Relaxed structures from a DFT study of these cases:
- a 2-atom In cluster on graphene
- a single In adatom on graphene
- a 3-atom In cluster on graphene
- a 4-atom In cluster on graphene
- a 5-atom In cluster on graphene
- a 6-atom In cluster on graphene

They can include metastable forms and reference structures, such as a clean host or a free molecule. Learned potentials proposed many of the starting structures, and made any amorphous part.

A slab (C50In3, net moment 1.6 μB), relaxed in PBEsol:
53
Lattice="12.294 0 0 6.147 10.6469 0 0 0 18.5294" pbc="T T F"
C 2.46 0.009 2.038
C 4.92 0.001 2
C 7.376 0 1.985
C 9.833 0.001 1.997
C 12.293 0.008 2.04
C 1.23 0.718 2.021
C 3.69 0.713 2.01
C 6.148 0.711 1.987
C 8.605 0.711 1.985
C 11.062 0.714 2.008
C 3.688 2.132 1.995
C 6.147 2.13 1.985
C 8.605 2.13 1.983
C 11.064 2.132 1.992
C 13.523 2.133 1.998
C 2.459 2.841 1.993
C 4.918 2.839 1.988
C 7.376 2.839 1.983
C 9.834 2.84 1.984
C 12.293 2.841 1.991
C 2.458 4.259 1.987
C 4.917 4.258 1.989
C 7.376 4.258 1.989
C 9.836 4.258 1.985
C 12.294 4.259 1.985
C 3.688 4.967 1.99
C 6.147 4.966 1.995
C 8.606 4.967 1.992
C 11.065 4.967 1.986
C 13.523 4.968 1.986
C 3.686 6.386 1.998
C 6.146 6.385 2.016
C 8.607 6.385 2.014
C 11.066 6.386 1.994
C 13.523 6.388 1.988
C 4.915 7.093 2.019
C 7.376 7.092 2.035
C 9.838 7.093 2.014
C 12.295 7.097 1.991
C 14.752 7.097 1.993
C 9.842 8.513 2.036
C 12.296 8.517 1.991
C 14.751 8.517 1.992
C 17.205 8.513 2.041
C 11.07 9.228 2.005
C 13.524 9.228 1.985
C 15.977 9.229 2.008
C 7.377 8.512 2.064
C 6.146 9.228 2.065
C 8.607 9.228 2.064
In 8.904 9.198 4.876
In 5.729 9.369 4.87
In 7.324 9.448 7.284

A slab (C50In3, net moment 1.6 μB), relaxed in rev-vdW-DF2:
53
Lattice="12.3195 0 0 6.1598 10.669 0 0 0 18.5679" pbc="T T F"
C 2.464 0.005 2.025
C 4.93 0.001 1.995
C 7.392 0 1.991
C 9.854 0.001 1.994
C 12.319 0.006 2.026
C 1.232 0.716 2.016
C 3.697 0.714 2.006
C 6.16 0.712 1.994
C 8.624 0.712 1.994
C 11.086 0.714 2.005
C 3.696 2.136 2.003
C 6.16 2.134 2
C 8.624 2.134 2
C 11.087 2.136 2.003
C 13.551 2.137 2.007
C 2.464 2.846 2.006
C 4.928 2.845 2.002
C 7.392 2.845 2.003
C 9.855 2.845 2.003
C 12.319 2.846 2.007
C 2.463 4.268 2.006
C 4.927 4.267 2.005
C 7.392 4.267 2.008
C 9.856 4.268 2.006
C 12.32 4.268 2.006
C 3.695 4.978 2.005
C 6.16 4.978 2.009
C 8.623 4.978 2.009
C 11.088 4.978 2.006
C 13.551 4.979 2.005
C 3.695 6.4 2.003
C 6.159 6.399 2.016
C 8.624 6.399 2.015
C 11.088 6.4 2.005
C 13.551 6.401 2.003
C 4.926 7.109 2.011
C 7.391 7.109 2.027
C 9.857 7.109 2.011
C 12.32 7.112 2.001
C 14.783 7.112 1.999
C 7.391 8.532 2.042
C 9.86 8.532 2.019
C 12.322 8.534 1.992
C 14.782 8.535 1.991
C 17.242 8.532 2.017
C 6.158 9.247 2.04
C 8.624 9.247 2.042
C 11.092 9.248 1.999
C 13.552 9.247 1.988
C 16.012 9.247 1.996
In 5.781 9.295 4.941
In 9.103 9.286 4.932
In 7.452 9.56 7.389

A slab (C50In4, net moment 0.5 μB), relaxed in r2SCAN+rVV10:
54
Lattice="12.2745 0 0 6.1372 10.63 0 0 0 18.5" pbc="T T F"
C 7.367 0.001 2.004
C 9.821 0.001 1.997
C 1.226 0.705 1.984
C 3.682 0.702 1.988
C 6.138 0.705 2.01
C 8.592 0.709 2.005
C 11.046 0.708 1.992
C 3.682 2.121 2.042
C 6.142 2.124 2.027
C 8.594 2.127 2.007
C 11.046 2.127 1.991
C 13.498 2.123 2.006
C 2.451 2.832 2.045
C 7.367 2.836 2.013
C 9.819 2.835 1.999
C 12.27 2.833 1.992
C 4.913 4.255 2.049
C 7.366 4.254 2.001
C 9.819 4.252 1.996
C 12.271 4.25 2.008
C 3.683 4.966 2.046
C 6.14 4.964 2.004
C 8.591 4.96 1.993
C 11.045 4.959 1.999
C 13.499 4.962 2.033
C 6.141 6.381 1.98
C 8.593 6.378 1.985
C 11.047 6.378 1.996
C 13.501 6.383 2.003
C 15.956 6.386 2.004
C 4.91 7.09 1.985
C 7.365 7.087 1.975
C 9.819 7.085 1.988
C 12.273 7.087 1.993
C 14.727 7.092 1.988
C 7.367 8.504 1.972
C 9.822 8.503 1.98
C 12.275 8.505 1.989
C 14.729 8.507 1.986
C 17.184 8.507 1.98
C 6.137 9.212 1.975
C 8.593 9.21 1.971
C 11.047 9.21 1.984
C 13.5 9.214 1.993
C 15.956 9.214 1.988
C 6.136 10.628 1.982
C 8.593 10.626 1.971
C 11.048 10.628 1.99
C 4.911 2.832 2.058
C 2.456 4.253 2.056
In 2.271 1.892 5.071
In 5.222 2.486 5.095
In 13.891 4.822 5.055
In 4.554 5.43 5.076

A slab (C50In4, net moment 0.5 μB), relaxed in r2SCAN+rVV10:
54
Lattice="12.2745 0 0 6.1372 10.63 0 0 0 18.5" pbc="T T F"
C 2.455 0.004 2.013
C 4.91 0 2
C 7.364 0 1.98
C 9.817 0.002 1.975
C 12.274 0.006 2.002
C 1.228 0.712 1.995
C 3.683 0.71 2.001
C 6.136 0.708 1.987
C 8.59 0.709 1.968
C 11.046 0.712 1.975
C 1.227 2.128 1.987
C 3.682 2.126 1.993
C 6.137 2.125 1.981
C 8.592 2.126 1.964
C 11.047 2.128 1.968
C 2.455 2.834 1.993
C 4.91 2.833 1.987
C 7.364 2.833 1.969
C 9.819 2.835 1.964
C 12.275 2.836 1.98
C 4.909 4.249 1.996
C 7.365 4.249 1.976
C 2.455 4.251 2.002
C 9.821 4.251 1.969
C 12.275 4.253 1.986
C 3.682 4.957 2.013
C 6.137 4.955 2.003
C 8.595 4.959 1.976
C 11.048 4.96 1.98
C 13.502 4.961 2
C 8.597 6.375 2.002
C 11.049 6.377 1.987
C 13.501 6.378 2.001
C 15.954 6.376 2.038
C 9.823 7.085 1.995
C 12.274 7.087 1.993
C 14.726 7.089 2.013
C 9.823 8.502 2.013
C 12.274 8.504 1.993
C 14.726 8.505 1.995
C 8.595 9.214 2.038
C 11.048 9.213 2.001
C 13.5 9.214 1.986
C 15.952 9.216 2.002
C 6.138 6.374 2.056
C 4.909 7.086 2.069
C 7.368 7.084 2.056
C 7.366 8.505 2.069
C 17.181 8.507 2.056
C 6.136 9.217 2.055
In 7.172 5.992 5.083
In 4.255 6.714 5.067
In 8.006 8.879 5.066
In 17.362 9.601 5.076

A slab (C50In4, net moment 0.5 μB), relaxed in r2SCAN+rVV10:
54
Lattice="12.2745 0 0 6.1372 10.63 0 0 0 18.5" pbc="T T F"
C 0.003 0.001 1.995
C 2.455 0 1.99
C 1.229 0.709 1.984
C 3.682 0.708 1.997
C 6.134 0.71 2.038
C 11.052 0.712 2.005
C 1.229 2.126 1.978
C 3.683 2.126 1.996
C 6.137 2.13 2.009
C 8.592 2.132 2.002
C 11.05 2.129 1.978
C 2.456 2.834 1.983
C 4.91 2.836 1.996
C 7.364 2.838 1.991
C 9.82 2.838 1.976
C 12.277 2.835 1.968
C 2.455 4.251 1.979
C 4.91 4.252 1.989
C 7.364 4.254 1.982
C 9.819 4.254 1.967
C 12.275 4.252 1.965
C 3.682 4.959 1.985
C 6.137 4.961 1.989
C 8.591 4.962 1.977
C 11.047 4.96 1.965
C 13.502 4.959 1.971
C 3.682 6.375 1.996
C 6.137 6.377 1.998
C 8.591 6.379 1.983
C 11.045 6.378 1.971
C 13.501 6.375 1.983
C 4.909 7.083 2.013
C 7.364 7.087 1.996
C 9.818 7.086 1.98
C 12.272 7.084 1.984
C 14.729 7.08 2.008
C 4.913 8.502 2.04
C 7.366 8.504 1.998
C 9.818 8.503 1.986
C 12.269 8.501 2.01
C 6.141 9.214 2.011
C 8.592 9.213 1.99
C 11.044 9.211 1.996
C 11.044 10.628 2.011
C 7.364 0.001 2.072
C 9.823 0.003 2.06
C 8.593 0.713 2.058
C 14.729 8.499 2.064
C 13.498 9.209 2.064
C 15.958 9.212 2.074
In 6.808 0.462 5.086
In 9.729 1.157 5.087
In 13.693 8.184 5.098
In 16.613 8.879 5.088

A slab (C50In4, net moment 2.3 μB), relaxed in r2SCAN+rVV10:
54
Lattice="12.2745 0 0 6.1372 10.63 0 0 0 18.5" pbc="T T F"
C 0.001 0 1.991
C 2.455 0 1.986
C 4.909 -0.001 1.984
C 1.228 0.709 1.987
C 3.682 0.708 1.988
C 6.136 0.706 1.99
C 8.592 0.705 2.012
C 11.048 0.707 2.004
C 1.228 2.126 1.985
C 3.682 2.125 1.991
C 6.134 2.124 2.013
C 8.592 2.124 2.043
C 11.05 2.124 2.015
C 2.455 2.835 1.986
C 4.908 2.835 2.004
C 7.363 2.833 2.043
C 9.822 2.834 2.044
C 12.277 2.835 1.994
C 2.455 4.252 1.986
C 4.908 4.252 2.004
C 7.363 4.253 2.044
C 9.822 4.253 2.045
C 12.277 4.252 1.994
C 3.682 4.961 1.991
C 6.134 4.963 2.016
C 8.592 4.963 2.045
C 11.05 4.963 2.016
C 13.503 4.961 1.984
C 3.682 6.378 1.987
C 6.136 6.381 1.995
C 8.592 6.381 2.017
C 11.048 6.38 2.004
C 13.503 6.378 1.987
C 4.909 7.088 1.984
C 7.363 7.089 1.995
C 9.82 7.088 2.005
C 12.275 7.087 1.991
C 14.73 7.087 1.986
C 4.91 8.504 1.986
C 7.364 8.505 1.985
C 9.82 8.505 1.992
C 12.274 8.504 1.986
C 14.729 8.504 1.987
C 6.137 9.213 1.986
C 8.592 9.213 1.988
C 11.047 9.213 1.986
C 13.502 9.212 1.984
C 15.957 9.212 1.99
C 13.501 10.628 1.99
C 15.958 10.628 2.003
In 7.554 1.751 5.142
In 10.637 3.537 5.154
In 7.554 5.31 5.16
In 8.58 3.52 7.275

A slab (C50In4, net moment 2.2 μB), relaxed in r2SCAN+rVV10:
54
Lattice="12.2745 0 0 6.1372 10.63 0 0 0 18.5" pbc="T T F"
C 0.002 0.003 1.993
C 2.455 0 1.984
C 4.91 0 1.984
C 7.364 0.002 1.99
C 9.82 0.003 2.016
C 1.229 0.71 1.986
C 3.683 0.709 1.984
C 6.137 0.709 1.986
C 8.592 0.71 2.003
C 11.048 0.71 2.005
C 1.228 2.127 1.987
C 3.683 2.126 1.985
C 6.137 2.126 1.99
C 8.592 2.126 2.003
C 11.047 2.127 2.002
C 2.455 2.834 1.983
C 4.91 2.834 1.987
C 7.364 2.834 1.999
C 9.819 2.835 2.006
C 12.275 2.834 1.995
C 2.453 4.25 1.987
C 4.911 4.25 1.991
C 7.365 4.251 2.004
C 9.819 4.252 2.006
C 12.273 4.251 1.998
C 3.682 4.957 1.999
C 6.138 4.96 2.005
C 8.592 4.96 2.007
C 11.046 4.96 2.003
C 13.501 4.959 1.998
C 3.682 6.377 2.029
C 6.14 6.378 2.016
C 8.593 6.377 2.003
C 11.046 6.377 1.998
C 13.499 6.377 2.01
C 4.912 7.086 2.031
C 7.367 7.087 2.005
C 9.819 7.087 1.995
C 12.272 7.087 1.998
C 14.727 7.085 2.028
C 4.911 8.505 2.03
C 7.367 8.504 1.993
C 9.82 8.504 1.987
C 12.272 8.504 1.985
C 14.728 8.505 2.028
C 6.14 9.215 2.001
C 8.593 9.213 1.986
C 11.047 9.213 1.982
C 13.499 9.214 1.997
C 15.957 9.215 2.032
In 3.662 5.69 5.199
In 5.463 8.807 5.185
In 14.124 8.758 5.21
In 15.951 7.76 7.284

A slab (C50In4, net moment 0.5 μB), relaxed in PBEsol:
54
Lattice="12.294 0 0 6.147 10.6469 0 0 0 18.5294" pbc="T T F"
C 8.606 2.13 1.95
C 9.835 2.839 1.95
C 2.459 0.005 2.02
C 4.917 0 1.986
C 7.375 0 1.966
C 9.832 0.003 1.982
C 12.294 0.007 2.024
C 1.23 0.714 1.999
C 3.688 0.711 1.992
C 6.146 0.709 1.969
C 8.604 0.711 1.958
C 11.064 0.714 1.982
C 1.23 2.131 1.975
C 3.688 2.13 1.98
C 6.146 2.128 1.966
C 11.065 2.131 1.957
C 2.459 2.839 1.979
C 4.917 2.837 1.976
C 7.376 2.837 1.959
C 12.295 2.841 1.965
C 2.459 4.258 1.992
C 4.917 4.255 2
C 7.377 4.255 1.984
C 9.837 4.258 1.958
C 12.295 4.26 1.969
C 3.688 4.964 2.02
C 6.147 4.962 2.026
C 8.609 4.966 1.984
C 11.066 4.968 1.966
C 13.524 4.969 1.986
C 8.612 6.385 2.026
C 11.066 6.387 1.976
C 13.523 6.389 1.992
C 9.839 7.097 2
C 12.294 7.098 1.98
C 14.749 7.1 2.02
C 9.839 8.516 2.021
C 12.294 8.517 1.98
C 14.749 8.519 1.999
C 11.065 9.227 1.992
C 13.522 9.228 1.976
C 15.976 9.231 2.024
C 6.148 6.383 2.101
C 15.978 6.386 2.063
C 4.916 7.097 2.113
C 7.381 7.094 2.101
C 7.378 8.518 2.113
C 17.207 8.521 2.1
C 6.146 9.233 2.1
C 8.61 9.23 2.063
In 7.191 6.005 5.058
In 4.279 6.726 5.053
In 8.021 8.887 5.055
In 17.404 9.608 5.058

A slab (C50In4, net moment 0.4 μB), relaxed in rev-vdW-DF2:
54
Lattice="12.3195 0 0 6.1598 10.669 0 0 0 18.5679" pbc="T T F"
C 2.464 0.004 2.019
C 4.928 0 2.003
C 7.391 0 1.983
C 9.853 0.002 1.984
C 12.32 0.006 2.015
C 1.232 0.714 2
C 3.696 0.712 2.004
C 6.159 0.711 1.99
C 8.622 0.712 1.971
C 11.087 0.715 1.984
C 1.232 2.135 1.989
C 3.696 2.134 1.996
C 6.159 2.133 1.984
C 8.624 2.134 1.966
C 11.088 2.136 1.971
C 2.464 2.845 1.995
C 4.928 2.843 1.991
C 7.391 2.843 1.972
C 9.855 2.845 1.966
C 12.32 2.846 1.983
C 2.464 4.267 2.004
C 4.928 4.264 2.002
C 7.392 4.264 1.986
C 9.857 4.267 1.972
C 12.32 4.268 1.989
C 3.696 4.975 2.02
C 6.16 4.973 2.018
C 8.626 4.977 1.986
C 11.089 4.979 1.984
C 13.552 4.979 2.002
C 8.629 6.399 2.017
C 11.089 6.401 1.99
C 13.551 6.402 2.004
C 9.858 7.111 2.002
C 12.32 7.113 1.996
C 14.78 7.114 2.019
C 9.859 8.534 2.02
C 12.319 8.535 1.996
C 14.781 8.537 2.001
C 8.626 9.248 2.05
C 11.088 9.246 2.004
C 13.55 9.247 1.99
C 16.01 9.249 2.016
C 6.161 6.397 2.077
C 16.013 6.4 2.05
C 4.927 7.112 2.088
C 7.395 7.11 2.077
C 7.393 8.536 2.088
C 17.244 8.538 2.075
C 6.159 9.251 2.075
In 7.213 5.973 5.14
In 4.246 6.708 5.141
In 8.062 8.91 5.138
In 17.414 9.645 5.135

A slab (C50In4, net moment 2.4 μB), relaxed in PBEsol:
54
Lattice="12.294 0 0 6.147 10.6469 0 0 0 18.5294" pbc="T T F"
C 0.001 0 1.984
C 2.46 0.001 1.976
C 1.23 0.709 1.979
C 3.689 0.711 1.978
C 6.145 0.707 2.001
C 8.606 0.705 2.031
C 11.066 0.707 2.004
C 1.231 2.128 1.981
C 3.687 2.13 1.982
C 6.144 2.127 2.032
C 11.069 2.127 2.031
C 2.459 2.84 1.977
C 4.916 2.839 2.003
C 12.298 2.839 2.001
C 2.46 4.258 1.978
C 4.914 4.259 2.004
C 12.297 4.259 2
C 3.688 4.971 1.984
C 6.143 4.971 2.031
C 11.068 4.971 2.031
C 13.525 4.969 1.981
C 6.145 6.391 2.001
C 8.606 6.393 2.032
C 11.066 6.39 2.004
C 13.522 6.388 1.979
C 15.981 6.39 1.979
C 4.916 7.099 1.982
C 7.375 7.101 2.001
C 9.837 7.101 2.005
C 12.294 7.099 1.983
C 14.751 7.098 1.977
C 4.918 8.518 1.978
C 7.377 8.519 1.981
C 9.834 8.519 1.983
C 12.293 8.518 1.976
C 14.753 8.517 1.978
C 6.147 9.227 1.978
C 8.605 9.229 1.979
C 11.064 9.226 1.976
C 13.523 9.225 1.979
C 15.982 9.226 1.983
C 11.063 10.646 1.98
C 13.522 10.643 2.001
C 15.984 10.644 2.004
C 8.606 2.126 2.078
C 7.374 2.838 2.079
C 9.838 2.838 2.079
C 7.374 4.26 2.08
C 9.837 4.26 2.079
C 8.606 4.972 2.08
In 7.583 1.772 5.052
In 10.659 3.554 5.053
In 7.584 5.322 5.055
In 8.61 3.545 7.171

A slab (C50In4, net moment 2.3 μB), relaxed in rev-vdW-DF2:
54
Lattice="12.3195 0 0 6.1598 10.669 0 0 0 18.5679" pbc="T T F"
C 0.001 -0.001 1.999
C 4.927 0 1.99
C 7.39 -0.001 1.993
C 1.232 0.712 1.996
C 3.694 0.71 1.995
C 6.158 0.71 1.993
C 8.624 0.708 2.019
C 11.089 0.709 2.012
C 1.232 2.134 1.99
C 3.694 2.132 1.997
C 6.155 2.133 2.018
C 11.089 2.132 2.022
C 2.463 2.845 1.991
C 4.924 2.845 2.01
C 12.321 2.845 1.998
C 2.463 4.267 1.991
C 4.926 4.268 2.01
C 12.322 4.268 1.999
C 3.694 4.978 1.997
C 6.157 4.98 2.021
C 11.091 4.982 2.024
C 13.552 4.98 1.99
C 3.697 6.401 1.995
C 6.159 6.403 1.998
C 8.624 6.404 2.024
C 11.089 6.404 2.012
C 13.553 6.402 1.995
C 4.928 7.113 1.991
C 7.391 7.115 1.999
C 9.857 7.114 2.012
C 12.321 7.114 1.999
C 14.785 7.113 1.996
C 4.928 8.535 1.993
C 7.392 8.536 1.992
C 9.857 8.536 1.999
C 12.32 8.536 1.992
C 14.783 8.535 1.996
C 6.16 9.246 1.994
C 8.624 9.246 1.996
C 11.089 9.247 1.992
C 13.552 9.247 1.99
C 16.016 9.245 1.999
C 8.622 10.668 1.996
C 16.016 10.667 2.011
C 8.623 2.132 2.054
C 7.389 2.843 2.054
C 9.857 2.844 2.056
C 7.39 4.268 2.056
C 9.858 4.269 2.058
C 8.623 4.98 2.058
In 7.521 1.665 5.197
In 10.725 3.52 5.218
In 7.522 5.363 5.218
In 8.582 3.5 7.338

A slab (C50In5, net moment 0.9 μB), relaxed in r2SCAN+rVV10:
55
Lattice="12.2745 0 0 6.1372 10.63 0 0 0 18.5" pbc="T T F"
C 0.001 0 2.011
C 2.456 0.001 1.984
C 4.91 0 1.986
C 7.363 0 1.985
C 9.818 0 1.998
C 1.23 0.711 1.992
C 3.684 0.71 1.986
C 6.137 0.709 1.987
C 8.591 0.711 1.992
C 11.046 0.709 2.012
C 1.228 2.126 1.997
C 3.682 2.126 1.995
C 6.137 2.126 1.995
C 8.591 2.127 1.999
C 11.046 2.127 2.016
C 2.455 2.835 1.998
C 4.91 2.835 2
C 7.365 2.836 1.999
C 9.819 2.836 2.011
C 12.276 2.836 2.012
C 2.454 4.252 2.006
C 4.909 4.252 2.004
C 7.365 4.252 2.003
C 9.819 4.252 2.013
C 12.274 4.252 2.015
C 3.682 4.96 2.005
C 6.138 4.96 2
C 8.593 4.961 2.006
C 11.048 4.961 2.016
C 13.502 4.962 2.01
C 3.68 6.376 2.005
C 6.139 6.376 1.994
C 8.593 6.377 2.001
C 11.047 6.378 2.01
C 13.501 6.378 2.003
C 4.911 7.085 2.006
C 7.366 7.085 1.993
C 9.82 7.087 2.003
C 12.274 7.087 2.002
C 14.729 7.086 1.999
C 4.91 8.503 2.006
C 7.366 8.502 2.002
C 9.82 8.504 1.994
C 12.274 8.504 1.988
C 14.727 8.503 1.992
C 6.138 9.212 2.006
C 8.594 9.213 1.994
C 11.047 9.213 1.989
C 13.501 9.213 1.981
C 15.956 9.212 2.002
In 11.378 1.269 5.345
In 4.966 7.536 5.33
In 7.114 9.586 5.306
In 15.054 10.178 5.31
In 16.694 9.331 7.469

A slab (C50In5, net moment 1.3 μB), relaxed in r2SCAN+rVV10:
55
Lattice="12.2745 0 0 6.1372 10.63 0 0 0 18.5" pbc="T T F"
C 0 0.001 2.01
C 2.455 0 2.009
C 4.909 0 1.997
C 7.364 0.001 1.994
C 9.82 0.001 2.003
C 1.228 0.709 2.014
C 3.682 0.708 2.004
C 6.136 0.709 1.99
C 8.592 0.709 1.999
C 11.047 0.709 2.01
C 1.227 2.126 2.019
C 3.683 2.125 2.003
C 6.137 2.125 1.985
C 8.593 2.125 1.995
C 11.047 2.126 2.013
C 2.455 2.833 2.016
C 4.91 2.833 1.991
C 7.366 2.833 1.985
C 9.82 2.834 2.004
C 12.275 2.834 2.02
C 2.455 4.251 2.016
C 4.91 4.25 1.991
C 7.367 4.251 1.981
C 9.82 4.251 1.999
C 12.274 4.251 2.018
C 3.683 4.961 2.002
C 6.138 4.96 1.984
C 8.594 4.96 1.984
C 11.047 4.961 2.007
C 13.502 4.96 2.019
C 3.683 6.378 1.996
C 6.137 6.378 1.988
C 8.594 6.377 1.989
C 11.046 6.378 1.998
C 13.5 6.378 2.01
C 4.91 7.087 1.992
C 7.365 7.087 1.994
C 9.82 7.087 1.994
C 12.272 7.088 1.995
C 14.73 7.087 2.004
C 4.91 8.505 1.999
C 7.364 8.506 1.999
C 9.818 8.504 1.999
C 12.272 8.505 1.988
C 14.729 8.506 2.001
C 6.137 9.214 2
C 8.592 9.213 2.003
C 11.046 9.213 1.994
C 13.5 9.214 1.996
C 15.958 9.215 2
In 13.774 7.575 5.17
In 6.269 4.083 5.349
In 7.283 6.831 5.322
In 3.467 4.661 5.478
In 4.48 7.373 5.532

A slab (C50In5, net moment 1.3 μB), relaxed in r2SCAN+rVV10:
55
Lattice="12.2745 0 0 6.1372 10.63 0 0 0 18.5" pbc="T T F"
C 0 0 2.003
C 2.457 0 2.016
C 4.91 0 2.018
C 7.364 0 2.013
C 9.818 0 2.002
C 1.228 0.71 2.009
C 3.683 0.709 2.014
C 6.137 0.708 2.013
C 8.592 0.709 2.005
C 11.046 0.71 2.002
C 1.228 2.129 1.996
C 3.683 2.126 2.003
C 6.137 2.125 2.002
C 8.592 2.126 1.999
C 11.047 2.128 1.995
C 2.456 2.836 1.996
C 4.91 2.834 1.994
C 7.365 2.833 1.994
C 9.819 2.836 1.994
C 12.275 2.837 1.988
C 2.455 4.252 1.992
C 4.91 4.25 1.981
C 7.365 4.25 1.985
C 9.82 4.253 1.993
C 12.275 4.254 1.994
C 3.683 4.959 1.986
C 6.137 4.958 1.979
C 8.593 4.96 1.989
C 11.047 4.962 1.999
C 13.502 4.961 1.998
C 3.681 6.378 1.99
C 6.137 6.377 1.983
C 8.594 6.377 1.996
C 11.047 6.378 2.008
C 13.502 6.379 2.002
C 4.91 7.087 1.985
C 7.365 7.086 1.995
C 9.82 7.087 2.009
C 12.274 7.087 2.011
C 14.728 7.088 1.995
C 4.91 8.504 1.99
C 7.364 8.504 2.003
C 9.82 8.504 2.018
C 12.274 8.504 2.017
C 14.728 8.504 2
C 6.137 9.212 1.995
C 8.593 9.213 2.016
C 11.047 9.213 2.021
C 13.502 9.213 2.012
C 15.956 9.213 2
In 12.329 1.102 5.193
In 7.123 5.943 5.315
In 4.183 6.241 5.332
In 7.464 8.781 5.497
In 16.853 9.055 5.551

A slab (C50In5, net moment 0.9 μB), relaxed in r2SCAN+rVV10:
55
Lattice="12.2745 0 0 6.1372 10.63 0 0 0 18.5" pbc="T T F"
C 2.454 0 2.004
C 4.91 -0.001 2.006
C 7.366 0 2.003
C 9.819 0 2.004
C 12.272 0 1.992
C 1.226 0.709 2.002
C 3.682 0.71 2.004
C 6.139 0.71 1.996
C 8.592 0.709 2.001
C 11.046 0.709 2.001
C 3.682 2.128 1.998
C 6.138 2.128 1.982
C 8.592 2.126 1.995
C 11.047 2.126 2.007
C 13.501 2.127 2.008
C 2.455 2.836 2.006
C 4.91 2.836 1.986
C 7.365 2.835 1.984
C 9.82 2.835 2.002
C 12.274 2.835 2.01
C 2.455 4.253 2.011
C 4.91 4.253 1.992
C 7.365 4.252 1.982
C 9.82 4.252 1.997
C 12.274 4.252 2.013
C 3.683 4.961 2.006
C 6.138 4.961 1.985
C 8.592 4.96 1.982
C 11.047 4.96 2.003
C 13.502 4.961 2.017
C 3.683 6.378 2.01
C 6.137 6.377 1.984
C 8.593 6.376 1.973
C 11.047 6.377 1.999
C 13.503 6.378 2.02
C 4.91 7.087 1.997
C 7.365 7.084 1.979
C 9.82 7.084 1.986
C 12.275 7.086 2.015
C 14.73 7.087 2.02
C 7.363 8.504 1.985
C 9.819 8.502 2.002
C 12.276 8.503 2.019
C 14.73 8.504 2.018
C 17.183 8.504 1.996
C 6.135 9.214 1.985
C 8.592 9.213 1.994
C 11.048 9.211 2.015
C 13.503 9.213 2.017
C 15.956 9.214 2.008
In 5.02 0.746 5.183
In 7.66 8.319 5.201
In 10.567 8.098 5.543
In 1.615 0.582 5.597
In 9.872 10.301 7.423

A slab (C50In5, net moment 0.9 μB), relaxed in r2SCAN+rVV10:
55
Lattice="12.2745 0 0 6.1372 10.63 0 0 0 18.5" pbc="T T F"
C 0.002 0.001 2.008
C 2.456 0.001 1.986
C 4.91 0 1.991
C 7.363 0 1.985
C 9.818 0 2.003
C 1.23 0.71 1.991
C 3.683 0.709 1.989
C 6.136 0.709 1.99
C 8.59 0.71 1.991
C 11.046 0.709 2.012
C 1.229 2.127 1.994
C 3.683 2.127 1.996
C 6.137 2.126 1.997
C 8.591 2.127 1.996
C 11.047 2.128 2.012
C 2.455 2.835 1.998
C 4.91 2.835 2.001
C 7.364 2.835 2
C 9.818 2.836 2.008
C 12.276 2.836 2.007
C 2.455 4.252 2.002
C 4.91 4.252 2.003
C 7.365 4.252 2.004
C 9.82 4.252 2.012
C 12.275 4.253 2.01
C 3.682 4.96 2.001
C 6.137 4.96 2.001
C 8.592 4.96 2.008
C 11.047 4.96 2.014
C 13.502 4.961 2.006
C 3.681 6.377 1.996
C 6.139 6.377 1.996
C 8.593 6.378 2.005
C 11.047 6.378 2.011
C 13.502 6.378 2.003
C 4.91 7.085 1.998
C 7.365 7.085 1.996
C 9.82 7.086 2.007
C 12.274 7.087 2.005
C 14.728 7.086 1.996
C 4.91 8.504 2.003
C 7.367 8.502 1.998
C 9.82 8.504 1.998
C 12.274 8.504 1.996
C 14.728 8.503 1.993
C 6.138 9.212 2.005
C 8.593 9.213 1.993
C 11.047 9.213 1.995
C 13.501 9.212 1.989
C 15.955 9.212 2.002
In 11.401 1.324 5.341
In 7.112 9.625 5.316
In 15.061 10.291 5.334
In 4.965 7.591 5.362
In 16.705 9.418 7.473

A slab (C50In5, net moment 1.4 μB), relaxed in PBEsol:
55
Lattice="12.294 0 0 6.147 10.6469 0 0 0 18.5294" pbc="T T F"
C 0 0.001 1.999
C 2.459 0.001 1.996
C 4.917 0.001 1.986
C 7.376 0.001 1.99
C 9.836 0.001 1.997
C 1.23 0.71 2
C 3.688 0.71 1.993
C 6.146 0.709 1.985
C 8.606 0.71 1.99
C 11.065 0.71 1.997
C 1.229 2.129 2.008
C 3.688 2.128 2.002
C 6.147 2.128 1.989
C 8.607 2.129 1.987
C 11.065 2.129 1.997
C 2.459 2.838 2.017
C 4.918 2.837 2.001
C 7.377 2.838 1.99
C 9.836 2.838 1.99
C 12.294 2.838 2.005
C 2.458 4.258 2.032
C 4.919 4.257 2.017
C 7.379 4.258 1.995
C 9.836 4.258 1.987
C 12.293 4.258 2.009
C 3.689 4.969 2.031
C 6.148 4.968 2.007
C 8.608 4.968 1.987
C 11.064 4.968 1.995
C 13.522 4.967 2.028
C 3.69 6.388 2.029
C 6.147 6.388 2.014
C 8.608 6.387 1.999
C 11.063 6.387 1.995
C 13.522 6.388 2.029
C 4.918 7.099 2.021
C 7.377 7.099 2.013
C 9.835 7.098 1.993
C 12.291 7.099 2.006
C 14.753 7.099 2.03
C 4.918 8.52 2.015
C 7.377 8.52 2.006
C 9.835 8.518 1.992
C 12.291 8.519 1.993
C 14.753 8.52 2.019
C 6.148 9.229 2.004
C 8.606 9.228 1.997
C 11.063 9.228 1.987
C 13.521 9.229 2.002
C 15.983 9.23 2.01
In 13.789 7.579 5.068
In 6.24 4.101 5.338
In 7.26 6.84 5.315
In 3.438 4.672 5.479
In 4.457 7.383 5.537
